Relaxed crystal structures

BaMn4O8 (I4/m), relaxed in r2SCAN:
{"group": "I4/m", "cell": {"a": 9.586, "c": 3.087}, "sites": [["Ba", "2a", 0, 0, 0], ["Mn", "8h", 0.1519, 0.3358, 0], ["O", "8h", 0.0419, 0.6667, 0], ["O", "8h", 0.3058, 0.6506, 0]]}

Ba2Bi2MnO6 (Imm2), relaxed in r2SCAN:
{"group": "Imm2", "cell": {"a": 3.859, "b": 25.211, "c": 3.925}, "sites": [["Mn", "2a", 0, 0, 0], ["O", "2a", 0, 0, 0.5005], ["O", "2b", 0, 0.5, 0.5021], ["Ba", "4d", 0, 0.4213, -0.0024], ["O", "4d", 0, 0.1042, 0.9961], ["Bi", "4d", 0, 0.1874, 0.0382], ["O", "4d", 0, 0.3142, 0.8266]]}

Na8MnO (P-3m1), relaxed in r2SCAN:
{"group": "P-3m1", "cell": {"a": 3.643, "c": 53.138}, "sites": [["Mn", "2d", "1/3", "2/3", 0.0196], ["O", "2d", "1/3", "2/3", 0.9793], ["Na", "2d", "1/3", "2/3", 0.9335], ["Na", "2d", "1/3", "2/3", 0.1237], ["Na", "2d", "1/3", "2/3", 0.8187], ["Na", "2d", "1/3", "2/3", 0.2393], ["Na", "2d", "1/3", "2/3", 0.7028], ["Na", "2d", "1/3", "2/3", 0.3551], ["Na", "2d", "1/3", "2/3", 0.5869], ["Na", "2d", "1/3", "2/3", 0.471]]}

MnPb8O (C2/m), relaxed in r2SCAN:
{"group": "C2/m", "cell": {"a": 6.033, "b": 3.53, "c": 51.439, "beta": 90.43}, "sites": [["Mn", "4i", 0.1702, 0, 0.4781], ["Pb", "4i", 0.1499, 0, 0.3102], ["Pb", "4i", 0.1604, 0, 0.141], ["Pb", "4i", 0.1666, 0, 0.9719], ["Pb", "4i", 0.1751, 0, 0.8023], ["Pb", "4i", 0.1813, 0, 0.6323], ["Pb", "4i", 0.4849, 0, 0.254], ["Pb", "4i", 0.4851, 0, 0.4211], ["Pb", "4i", 0.4984, 0, 0.0849], ["O", "4i", 0.164, 0, 0.5205]]}

MnPb8O (P3m1), relaxed in r2SCAN:
{"group": "P3m1", "cell": {"a": 3.451, "c": 26.48}, "sites": [["Mn", "1c", "2/3", "1/3", 0], ["O", "1b", "1/3", "2/3", 0.9849], ["Pb", "1a", 0, 0, 0.1034], ["Pb", "1b", "1/3", "2/3", 0.2107], ["Pb", "1c", "2/3", "1/3", 0.3244], ["Pb", "1a", 0, 0, 0.436], ["Pb", "1b", "1/3", "2/3", 0.5498], ["Pb", "1c", "2/3", "1/3", 0.6621], ["Pb", "1a", 0, 0, 0.7715], ["Pb", "1b", "1/3", "2/3", 0.8868]]}
